Relaxed structures from a DFT study of the reaction C2H4(g) → C2H4* (addition to dangling bonds; one C atom bonds to each site) at the two atoms of the upper terrace's last dimer (bare Si and bare Si) on clean Si(001)-2×1 with rebonded SB steps

They can include metastable forms and reference structures, such as a clean host or a free molecule. Learned potentials proposed many of the starting structures, and made any amorphous part.

A slab (C2H68Si204), relaxed in r2SCAN+rVV10 with the first 128 atoms held:
274
Lattice="15.3748 0 0 0 30.7495 0 0 0 25" pbc="T T F"
H 1.922 0.789 6
H 5.766 0.789 6
H 9.609 0.789 6
H 13.453 0.789 6
H 1.922 3.055 6
H 5.766 3.055 6
H 9.609 3.055 6
H 13.453 3.055 6
H 1.922 4.633 6
H 5.766 4.633 6
H 9.609 4.633 6
H 13.453 4.633 6
H 1.922 6.899 6
H 5.766 6.899 6
H 9.609 6.899 6
H 13.453 6.899 6
H 1.922 8.476 6
H 5.766 8.476 6
H 9.609 8.476 6
H 13.453 8.476 6
H 1.922 10.742 6
H 5.766 10.742 6
H 9.609 10.742 6
H 13.453 10.742 6
H 1.922 12.32 6
H 5.766 12.32 6
H 9.609 12.32 6
H 13.453 12.32 6
H 1.922 14.586 6
H 5.766 14.586 6
H 9.609 14.586 6
H 13.453 14.586 6
H 1.922 16.164 6
H 5.766 16.164 6
H 9.609 16.164 6
H 13.453 16.164 6
H 1.922 18.43 6
H 5.766 18.43 6
H 9.609 18.43 6
H 13.453 18.43 6
H 1.922 20.007 6
H 5.766 20.007 6
H 9.609 20.007 6
H 13.453 20.007 6
H 1.922 22.273 6
H 5.766 22.273 6
H 9.609 22.273 6
H 13.453 22.273 6
H 1.922 23.851 6
H 5.766 23.851 6
H 9.609 23.851 6
H 13.453 23.851 6
H 1.922 26.117 6
H 5.766 26.117 6
H 9.609 26.117 6
H 13.453 26.117 6
H 1.922 27.695 6
H 5.766 27.695 6
H 9.609 27.695 6
H 13.453 27.695 6
H 1.922 29.961 6
H 5.766 29.961 6
H 9.609 29.961 6
H 13.453 29.961 6
Si 1.922 1.922 6.968
Si 5.766 1.922 6.968
Si 9.609 1.922 6.968
Si 13.453 1.922 6.968
Si 1.922 5.766 6.968
Si 5.766 5.766 6.968
Si 9.609 5.766 6.968
Si 13.453 5.766 6.968
Si 1.922 9.609 6.968
Si 5.766 9.609 6.968
Si 9.609 9.609 6.968
Si 13.453 9.609 6.968
Si 1.922 13.453 6.968
Si 5.766 13.453 6.968
Si 9.609 13.453 6.968
Si 13.453 13.453 6.968
Si 1.922 17.297 6.968
Si 5.766 17.297 6.968
Si 9.609 17.297 6.968
Si 13.453 17.297 6.968
Si 1.922 21.14 6.968
Si 5.766 21.14 6.968
Si 9.609 21.14 6.968
Si 13.453 21.14 6.968
Si 1.922 24.984 6.968
Si 5.766 24.984 6.968
Si 9.609 24.984 6.968
Si 13.453 24.984 6.968
Si 1.922 28.828 6.968
Si 5.766 28.828 6.968
Si 9.609 28.828 6.968
Si 13.453 28.828 6.968
Si 0 1.922 8.327
Si 3.844 1.922 8.327
Si 7.687 1.922 8.327
Si 11.531 1.922 8.327
Si 0 5.766 8.327
Si 3.844 5.766 8.327
Si 7.687 5.766 8.327
Si 11.531 5.766 8.327
Si 0 9.609 8.327
Si 3.844 9.609 8.327
Si 7.687 9.609 8.327
Si 11.531 9.609 8.327
Si 0 13.453 8.327
Si 3.844 13.453 8.327
Si 7.687 13.453 8.327
Si 11.531 13.453 8.327
Si 0 17.297 8.327
Si 3.844 17.297 8.327
Si 7.687 17.297 8.327
Si 11.531 17.297 8.327
Si 0 21.14 8.327
Si 3.844 21.14 8.327
Si 7.687 21.14 8.327
Si 11.531 21.14 8.327
Si 0 24.984 8.327
Si 3.844 24.984 8.327
Si 7.687 24.984 8.327
Si 11.531 24.984 8.327
Si 0 28.828 8.327
Si 3.844 28.828 8.327
Si 7.687 28.828 8.327
Si 11.531 28.828 8.327
Si -0.001 3.834 9.616
Si 7.687 3.834 9.616
Si 3.843 3.854 9.615
Si 11.529 3.854 9.614
Si 0.004 11.531 9.62
Si 3.885 11.515 9.617
Si 7.684 11.526 9.613
Si 11.569 11.515 9.62
Si 0.011 26.907 9.618
Si 3.891 26.922 9.62
Si 7.7 26.907 9.618
Si 11.577 26.922 9.619
Si 3.852 15.376 9.674
Si 7.644 15.374 9.666
Si 11.539 15.38 9.669
Si 15.341 15.377 9.667
Si 3.88 19.217 9.719
Si 7.663 19.216 9.714
Si 11.57 19.216 9.715
Si 15.349 19.218 9.707
Si 3.85 23.06 9.674
Si 7.647 23.063 9.668
Si 11.536 23.059 9.675
Si 15.336 23.061 9.673
Si 3.841 7.711 9.783
Si 7.688 7.707 9.798
Si 11.528 7.711 9.783
Si 15.368 7.708 9.799
Si 3.841 30.736 9.794
Si 7.685 30.723 9.785
Si 11.527 30.736 9.794
Si 15.372 30.724 9.785
Si 1.922 3.846 10.939
Si 5.764 3.845 10.939
Si 9.609 3.846 10.94
Si 13.45 3.847 10.94
Si 1.95 11.494 10.885
Si 9.622 11.477 10.876
Si 9.587 15.367 10.948
Si 1.953 26.945 10.886
Si 9.641 26.928 10.888
Si 5.793 11.575 10.973
Si 13.481 11.568 10.978
Si 1.904 15.359 10.961
Si 1.921 19.219 11.01
Si 9.617 19.201 11.013
Si 1.904 23.079 10.964
Si 9.584 23.066 10.959
Si 5.805 26.861 10.973
Si 13.489 26.861 10.972
Si 5.745 15.409 11.08
Si 13.437 15.424 11.069
Si 5.746 23.022 11.079
Si 13.431 23.018 11.084
Si 1.922 7.74 11.228
Si 9.614 7.748 11.234
Si 5.759 7.756 11.229
Si 13.438 7.764 11.237
Si 5.777 19.208 11.191
Si 13.467 19.22 11.182
Si 1.911 30.702 11.229
Si 5.769 30.685 11.229
Si 9.599 30.697 11.231
Si 13.454 30.686 11.229
Si 9.578 13.383 12.149
Si 1.921 13.39 12.201
Si 1.929 25.049 12.202
Si 9.618 25.032 12.207
Si 13.419 13.471 12.338
Si 1.903 17.267 12.311
Si 9.581 17.252 12.32
Si 1.903 21.169 12.315
Si 9.597 21.159 12.304
Si 5.742 13.456 12.363
Si 5.738 24.978 12.361
Si 13.424 24.977 12.358
Si 1.815 2.012 12.457
Si 5.866 2.003 12.455
Si 9.502 2.01 12.458
Si 13.551 2.005 12.455
Si 2.029 5.682 12.456
Si 5.656 5.689 12.454
Si 9.718 5.685 12.456
Si 13.34 5.692 12.455
Si 2.005 9.799 12.537
Si 9.713 9.809 12.549
Si 2.001 28.643 12.539
Si 9.686 28.632 12.542
Si 5.664 9.82 12.559
Si 13.32 9.826 12.581
Si 5.79 17.244 12.571
Si 13.464 17.262 12.56
Si 5.778 21.175 12.557
Si 13.457 21.173 12.566
Si 5.664 28.62 12.555
Si 13.35 28.62 12.553
Si 3.842 2.905 13.192
Si 11.528 2.907 13.195
Si 7.685 4.797 13.186
Si 15.37 4.798 13.186
Si 7.695 10.734 13.322
Si 15.361 10.704 13.336
Si 15.37 27.729 13.347
Si 7.682 27.721 13.355
Si 11.437 13.024 13.521
Si 3.8 12.941 13.614
Si 0.027 13.162 13.563
Si 7.739 13.19 13.576
Si 0.04 25.273 13.57
Si 7.732 25.26 13.576
Si 3.803 25.499 13.614
Si 11.487 25.458 13.62
Si 0.107 17.096 13.832
Si 3.745 17.116 13.798
Si 11.417 17.204 13.778
Si 11.418 21.215 13.801
Si 0.105 21.332 13.836
Si 3.746 21.303 13.8
Si 7.798 21.349 13.828
Si 7.683 2.569 13.896
Si 15.369 2.571 13.893
Si 3.844 5.134 13.906
Si 11.53 5.137 13.908
Si 7.799 17.007 13.864
Si 3.812 10.453 13.992
Si 11.492 10.51 14.036
Si 3.815 27.991 13.986
Si 11.502 27.966 13.978
Si 2.861 14.941 14.418
Si 10.595 23.424 14.426
Si 2.878 23.484 14.408
Si 2.909 19.209 14.549
Si 8.555 19.177 14.549
Si 10.661 15.041 14.718
Si 0.687 19.214 14.805
Si 10.78 19.202 14.924
Si 0.631 15.018 15.042
Si 0.655 23.411 15.018
Si 8.366 23.403 15.031
Si 8.294 14.976 15.201
H 12.697 13.836 16.201
C 11.716 14.181 16.504
H 12.267 16.248 16.593
C 11.477 15.519 16.723
H 10.999 13.425 16.802
H 10.567 15.852 17.208
